Relaxed surfaces of CuPdO2 (P42/mmc)

Miller indices refer to the conventional cell with roughly a = 5.9 Å, c = 5.2 Å. A slab's termination, or an adsorbate's site, needn't be the most stable one. Unless it was free, the lattice is the bulk crystal's, which may come from another functional.

A (201) slab (24 Cu, 48 O and 24 Pd atoms), relaxed in RPBE:
96
Lattice="12.2325 0 0 6.1162 12.2886 0 0 0 20.9684" pbc="T T F"
O 9.174 8.875 7.143
O 15.291 8.875 7.143
O 3.058 2.839 7.313
O 6.116 2.753 7.342
O 9.174 2.839 7.313
O 12.232 2.753 7.342
O 6.116 8.776 7.254
O 12.232 8.776 7.254
Pd 3.058 0.945 7.803
Pd 9.174 0.945 7.803
Pd 9.174 7.036 7.799
Pd 15.291 7.036 7.799
Pd 7.634 10.018 7.797
Pd 10.715 10.018 7.797
Pd 13.75 10.018 7.797
Pd 16.831 10.018 7.797
Cu 6.116 0.952 7.86
Cu 12.232 0.952 7.86
Cu 4.613 3.888 7.884
Cu 7.62 3.888 7.884
Cu 10.729 3.888 7.884
Cu 13.736 3.888 7.884
Cu 6.116 7.034 7.952
Cu 12.232 7.034 7.952
O 3.058 5.064 8.439
O 6.116 5.127 8.443
O 9.174 5.064 8.439
O 12.232 5.127 8.443
O 9.174 11.243 8.397
O 15.291 11.243 8.397
O 6.116 11.309 8.425
O 12.232 11.309 8.425
O 6.116 1.123 9.934
O 12.232 1.123 9.934
O 3.058 1.184 9.889
O 9.174 1.184 9.889
O 9.174 7.416 9.88
O 15.291 7.416 9.88
O 6.116 7.331 9.977
O 12.232 7.331 9.977
Pd 1.508 2.367 10.484
Pd 4.609 2.367 10.484
Pd 7.624 2.367 10.484
Pd 10.725 2.367 10.484
Pd 3.058 5.478 10.487
Cu 6.116 5.465 10.467
Pd 9.174 5.478 10.487
Cu 12.232 5.465 10.467
Cu 4.618 8.511 10.484
Cu 7.615 8.511 10.484
Cu 10.734 8.511 10.484
Cu 13.731 8.511 10.484
Pd 9.174 11.545 10.481
Pd 15.291 11.545 10.481
Cu 6.116 11.557 10.501
Cu 12.232 11.557 10.501
O 6.116 3.611 11.034
O 12.232 3.611 11.034
O 6.116 9.691 10.991
O 12.232 9.691 10.991
O 3.058 3.55 11.079
O 9.174 3.55 11.079
O 9.174 9.607 11.089
O 15.291 9.607 11.089
O 6.116 5.714 12.543
O 12.232 5.714 12.543
O 6.116 11.896 12.526
O 12.232 11.896 12.526
O 9.174 11.958 12.529
O 15.291 11.958 12.529
O 3.058 5.78 12.572
O 9.174 5.78 12.572
Cu 6.116 9.988 13.017
Cu 12.232 9.988 13.017
Cu 1.504 0.846 13.085
Cu 4.613 0.846 13.085
Cu 7.62 0.846 13.085
Cu 10.729 0.846 13.085
Cu 6.116 3.782 13.108
Cu 12.232 3.782 13.108
Pd 3.058 3.789 13.165
Pd 9.174 3.789 13.165
Pd 4.599 7.005 13.172
Pd 7.634 7.005 13.172
Pd 10.715 7.005 13.172
Pd 13.75 7.005 13.172
Pd 9.174 9.987 13.169
Pd 15.291 9.987 13.169
O 6.116 1.981 13.627
O 12.232 1.981 13.627
O 3.058 1.895 13.655
O 9.174 1.895 13.655
O 6.116 8.246 13.715
O 12.232 8.246 13.715
O 9.174 8.148 13.825
O 15.291 8.148 13.825

A (201) slab with O added as an adsorbate (24 Cu, 49 O and 24 Pd atoms, net moment 1.1 μB), relaxed in RPBE with the first 56 atoms held:
97
Lattice="12.2325 0 0 6.1162 12.2886 0 0 0 20.9684" pbc="T T F"
O 9.174 8.875 5.893
O 15.291 8.875 5.893
O 6.116 8.776 6.004
O 12.232 8.776 6.004
O 3.058 2.839 6.063
O 6.116 2.753 6.092
O 9.174 2.839 6.063
O 12.232 2.753 6.092
Pd 9.174 7.036 6.549
Pd 15.291 7.036 6.549
Pd 7.634 10.018 6.547
Pd 10.715 10.018 6.547
Pd 13.75 10.018 6.547
Pd 16.831 10.018 6.547
Pd 3.058 0.945 6.553
Pd 9.174 0.945 6.553
Cu 6.116 0.952 6.61
Cu 12.232 0.952 6.61
Cu 4.613 3.888 6.634
Cu 7.62 3.888 6.634
Cu 10.729 3.888 6.634
Cu 13.736 3.888 6.634
Cu 6.116 7.034 6.702
Cu 12.232 7.034 6.702
O 9.174 11.243 7.147
O 15.291 11.243 7.147
O 3.058 5.064 7.189
O 6.116 5.127 7.193
O 9.174 5.064 7.189
O 12.232 5.127 7.193
O 6.116 11.309 7.175
O 12.232 11.309 7.175
O 3.058 1.184 8.639
O 9.174 1.184 8.639
O 9.174 7.416 8.63
O 15.291 7.416 8.63
O 6.116 1.123 8.684
O 12.232 1.123 8.684
O 6.116 7.331 8.727
O 12.232 7.331 8.727
Pd 1.508 2.367 9.234
Pd 4.609 2.367 9.234
Pd 7.624 2.367 9.234
Pd 10.725 2.367 9.234
Pd 3.058 5.478 9.237
Cu 6.116 5.465 9.217
Pd 9.174 5.478 9.237
Cu 12.232 5.465 9.217
Cu 4.618 8.511 9.234
Cu 7.615 8.511 9.234
Cu 10.734 8.511 9.234
Cu 13.731 8.511 9.234
Pd 9.174 11.545 9.231
Pd 15.291 11.545 9.231
Cu 6.116 11.557 9.251
Cu 12.232 11.557 9.251
O 6.122 9.69 9.742
O 9.176 3.55 9.831
O 3.06 3.55 9.828
O 6.116 3.612 9.786
O 12.232 3.609 9.781
O 9.103 9.609 9.831
O 15.291 9.607 9.842
O 12.272 9.693 9.84
O 9.215 11.962 11.249
O 12.238 11.958 11.228
O 6.143 5.722 11.288
O 12.259 5.698 11.273
O 3.078 5.773 11.318
O 9.177 5.781 11.312
O 6.124 11.902 11.282
O 15.314 11.97 11.277
Cu 1.537 0.833 11.842
Cu 7.645 0.866 11.826
Cu 10.745 0.853 11.834
Cu 6.141 3.796 11.849
Cu 6.075 10.001 11.756
Cu 12.046 10.036 11.809
Cu 4.637 0.852 11.859
Pd 3.082 3.779 11.916
Pd 9.189 3.795 11.918
Cu 12.259 3.778 11.859
Pd 4.616 7.007 11.907
Pd 7.656 7.035 11.894
Pd 10.742 6.985 11.895
Pd 13.765 7.017 11.879
Pd 15.339 9.996 11.912
Pd 9.372 10.008 11.954
O 3.089 1.888 12.424
O 9.207 1.905 12.42
O 6.146 2.003 12.375
O 12.258 1.975 12.365
O 6.127 8.259 12.44
O 12.241 8.202 12.455
O 15.311 8.153 12.545
O 9.236 8.133 12.567
O 10.775 10.571 13.149

A (201) slab with O added as an adsorbate (24 Cu, 49 O and 24 Pd atoms, net moment 1.1 μB), relaxed in RPBE with the first 56 atoms held:
97
Lattice="12.2325 0 0 6.1162 12.2886 0 0 0 20.9684" pbc="T T F"
O 9.174 8.875 5.893
O 15.291 8.875 5.893
O 6.116 8.776 6.004
O 12.232 8.776 6.004
O 3.058 2.839 6.063
O 6.116 2.753 6.092
O 9.174 2.839 6.063
O 12.232 2.753 6.092
Pd 9.174 7.036 6.549
Pd 15.291 7.036 6.549
Pd 7.634 10.018 6.547
Pd 10.715 10.018 6.547
Pd 13.75 10.018 6.547
Pd 16.831 10.018 6.547
Pd 3.058 0.945 6.553
Pd 9.174 0.945 6.553
Cu 6.116 0.952 6.61
Cu 12.232 0.952 6.61
Cu 4.613 3.888 6.634
Cu 7.62 3.888 6.634
Cu 10.729 3.888 6.634
Cu 13.736 3.888 6.634
Cu 6.116 7.034 6.702
Cu 12.232 7.034 6.702
O 9.174 11.243 7.147
O 15.291 11.243 7.147
O 3.058 5.064 7.189
O 6.116 5.127 7.193
O 9.174 5.064 7.189
O 12.232 5.127 7.193
O 6.116 11.309 7.175
O 12.232 11.309 7.175
O 3.058 1.184 8.639
O 9.174 1.184 8.639
O 9.174 7.416 8.63
O 15.291 7.416 8.63
O 6.116 1.123 8.684
O 12.232 1.123 8.684
O 6.116 7.331 8.727
O 12.232 7.331 8.727
Pd 1.508 2.367 9.234
Pd 4.609 2.367 9.234
Pd 7.624 2.367 9.234
Pd 10.725 2.367 9.234
Pd 3.058 5.478 9.237
Cu 6.116 5.465 9.217
Pd 9.174 5.478 9.237
Cu 12.232 5.465 9.217
Cu 4.618 8.511 9.234
Cu 7.615 8.511 9.234
Cu 10.734 8.511 9.234
Cu 13.731 8.511 9.234
Pd 9.174 11.545 9.231
Pd 15.291 11.545 9.231
Cu 6.116 11.557 9.251
Cu 12.232 11.557 9.251
O 6.119 9.691 9.737
O 12.23 9.691 9.735
O 6.118 3.608 9.793
O 9.174 3.55 9.828
O 12.232 3.609 9.792
O 9.174 9.605 9.836
O 15.29 9.609 9.837
O 3.057 3.553 9.89
O 6.121 5.725 11.286
O 12.227 5.724 11.285
O 3.06 5.809 11.283
O 9.174 5.783 11.321
O 6.097 11.888 11.273
O 9.176 11.945 11.273
O 12.254 11.887 11.272
O 15.291 11.968 11.277
Cu 1.485 0.845 11.807
Cu 4.634 0.841 11.804
Cu 7.631 0.844 11.827
Cu 10.718 0.843 11.828
Cu 6.145 3.795 11.847
Cu 12.194 3.793 11.847
Cu 6.109 9.992 11.768
Cu 12.239 9.99 11.765
Pd 9.177 3.793 11.919
Pd 4.603 7.027 11.899
Pd 7.636 7.011 11.921
Pd 10.714 7.011 11.921
Pd 13.747 7.026 11.899
Pd 9.175 9.984 11.915
Pd 15.292 9.998 11.919
Pd 3.068 3.82 12.007
O 3.063 1.873 12.288
O 6.144 1.984 12.34
O 12.203 1.985 12.342
O 9.175 1.898 12.412
O 6.121 8.254 12.462
O 12.229 8.253 12.462
O 9.175 8.149 12.58
O 15.29 8.16 12.551
O 3.084 4.384 13.728

A (201) slab with Cl added as an adsorbate (1 Cl, 24 Cu, 48 O and 24 Pd atoms), relaxed in RPBE with the first 56 atoms held:
97
Lattice="12.2325 0 0 6.1162 12.2886 0 0 0 20.9684" pbc="T T F"
O 9.174 8.875 5.893
O 15.291 8.875 5.893
O 6.116 8.776 6.004
O 12.232 8.776 6.004
O 3.058 2.839 6.063
O 6.116 2.753 6.092
O 9.174 2.839 6.063
O 12.232 2.753 6.092
Pd 9.174 7.036 6.549
Pd 15.291 7.036 6.549
Pd 7.634 10.018 6.547
Pd 10.715 10.018 6.547
Pd 13.75 10.018 6.547
Pd 16.831 10.018 6.547
Pd 3.058 0.945 6.553
Pd 9.174 0.945 6.553
Cu 6.116 0.952 6.61
Cu 12.232 0.952 6.61
Cu 4.613 3.888 6.634
Cu 7.62 3.888 6.634
Cu 10.729 3.888 6.634
Cu 13.736 3.888 6.634
Cu 6.116 7.034 6.702
Cu 12.232 7.034 6.702
O 9.174 11.243 7.147
O 15.291 11.243 7.147
O 3.058 5.064 7.189
O 6.116 5.127 7.193
O 9.174 5.064 7.189
O 12.232 5.127 7.193
O 6.116 11.309 7.175
O 12.232 11.309 7.175
O 3.058 1.184 8.639
O 9.174 1.184 8.639
O 9.174 7.416 8.63
O 15.291 7.416 8.63
O 6.116 1.123 8.684
O 12.232 1.123 8.684
O 6.116 7.331 8.727
O 12.232 7.331 8.727
Pd 1.508 2.367 9.234
Pd 4.609 2.367 9.234
Pd 7.624 2.367 9.234
Pd 10.725 2.367 9.234
Pd 3.058 5.478 9.237
Cu 6.116 5.465 9.217
Pd 9.174 5.478 9.237
Cu 12.232 5.465 9.217
Cu 4.618 8.511 9.234
Cu 7.615 8.511 9.234
Cu 10.734 8.511 9.234
Cu 13.731 8.511 9.234
Pd 9.174 11.545 9.231
Pd 15.291 11.545 9.231
Cu 6.116 11.557 9.251
Cu 12.232 11.557 9.251
O 6.115 9.688 9.732
O 12.234 9.695 9.732
O 3.055 3.549 9.834
O 6.116 3.609 9.789
O 9.173 9.609 9.837
O 15.294 9.607 9.838
O 9.142 3.547 9.852
O 12.244 3.604 9.862
O 12.242 5.787 11.239
O 6.128 5.713 11.29
O 3.069 5.786 11.317
O 9.228 5.801 11.298
O 6.15 11.858 11.276
O 12.25 11.912 11.266
O 9.205 11.962 11.273
O 15.32 11.953 11.274
Cu 1.542 0.819 11.8
Cu 10.77 0.802 11.795
Cu 4.631 0.852 11.827
Cu 7.661 0.878 11.801
Cu 6.079 3.789 11.84
Cu 6.141 9.964 11.768
Cu 12.263 10.025 11.761
Pd 3.091 3.794 11.908
Pd 9.369 3.808 11.916
Cu 12.097 3.814 11.914
Pd 4.615 7.003 11.918
Pd 7.657 7.001 11.913
Pd 13.766 7.031 11.9
Pd 10.738 7.068 11.867
Pd 9.182 9.997 11.922
Pd 15.319 9.986 11.923
O 9.267 1.887 12.345
O 12.274 1.921 12.255
O 3.078 1.9 12.404
O 6.128 1.993 12.352
O 12.262 8.289 12.438
O 6.137 8.23 12.466
O 15.315 8.149 12.578
O 9.182 8.162 12.559
Cl 10.698 4.255 13.831

A (201) slab with Cl added as an adsorbate (1 Cl, 24 Cu, 48 O and 24 Pd atoms, net moment 1.7 μB), relaxed in RPBE with the first 56 atoms held:
97
Lattice="12.2325 0 0 6.1162 12.2886 0 0 0 20.9684" pbc="T T F"
O 9.174 8.875 5.893
O 15.291 8.875 5.893
O 6.116 8.776 6.004
O 12.232 8.776 6.004
O 3.058 2.839 6.063
O 6.116 2.753 6.092
O 9.174 2.839 6.063
O 12.232 2.753 6.092
Pd 9.174 7.036 6.549
Pd 15.291 7.036 6.549
Pd 7.634 10.018 6.547
Pd 10.715 10.018 6.547
Pd 13.75 10.018 6.547
Pd 16.831 10.018 6.547
Pd 3.058 0.945 6.553
Pd 9.174 0.945 6.553
Cu 6.116 0.952 6.61
Cu 12.232 0.952 6.61
Cu 4.613 3.888 6.634
Cu 7.62 3.888 6.634
Cu 10.729 3.888 6.634
Cu 13.736 3.888 6.634
Cu 6.116 7.034 6.702
Cu 12.232 7.034 6.702
O 9.174 11.243 7.147
O 15.291 11.243 7.147
O 3.058 5.064 7.189
O 6.116 5.127 7.193
O 9.174 5.064 7.189
O 12.232 5.127 7.193
O 6.116 11.309 7.175
O 12.232 11.309 7.175
O 3.058 1.184 8.639
O 9.174 1.184 8.639
O 9.174 7.416 8.63
O 15.291 7.416 8.63
O 6.116 1.123 8.684
O 12.232 1.123 8.684
O 6.116 7.331 8.727
O 12.232 7.331 8.727
Pd 1.508 2.367 9.234
Pd 4.609 2.367 9.234
Pd 7.624 2.367 9.234
Pd 10.725 2.367 9.234
Pd 3.058 5.478 9.237
Cu 6.116 5.465 9.217
Pd 9.174 5.478 9.237
Cu 12.232 5.465 9.217
Cu 4.618 8.511 9.234
Cu 7.615 8.511 9.234
Cu 10.734 8.511 9.234
Cu 13.731 8.511 9.234
Pd 9.174 11.545 9.231
Pd 15.291 11.545 9.231
Cu 6.116 11.557 9.251
Cu 12.232 11.557 9.251
O 6.118 9.69 9.736
O 12.231 9.692 9.735
O 6.119 3.609 9.797
O 9.175 3.55 9.831
O 12.23 3.608 9.796
O 9.175 9.607 9.838
O 15.29 9.609 9.837
O 3.058 3.546 9.863
O 6.114 5.731 11.285
O 12.236 5.727 11.284
O 3.06 5.8 11.296
O 9.172 5.783 11.32
O 6.111 11.894 11.274
O 12.237 11.894 11.275
O 9.175 11.959 11.273
O 15.29 11.969 11.275
Cu 7.625 0.845 11.822
Cu 1.503 0.853 11.808
Cu 4.612 0.851 11.806
Cu 10.721 0.85 11.823
Cu 12.257 3.793 11.842
Cu 6.119 9.998 11.765
Cu 12.226 9.994 11.759
Pd 3.064 3.814 11.949
Cu 6.1 3.799 11.852
Pd 9.164 3.795 11.916
Pd 4.598 7.027 11.904
Pd 7.633 7.014 11.916
Pd 10.715 7.01 11.917
Pd 13.752 7.025 11.903
Pd 9.176 9.989 11.919
Pd 15.291 9.999 11.918
O 6.127 1.981 12.323
O 12.223 1.984 12.334
O 3.061 1.882 12.356
O 9.166 1.901 12.41
O 12.227 8.256 12.45
O 6.122 8.26 12.456
O 9.175 8.151 12.572
O 15.291 8.165 12.554
Cl 3.074 4.37 14.158
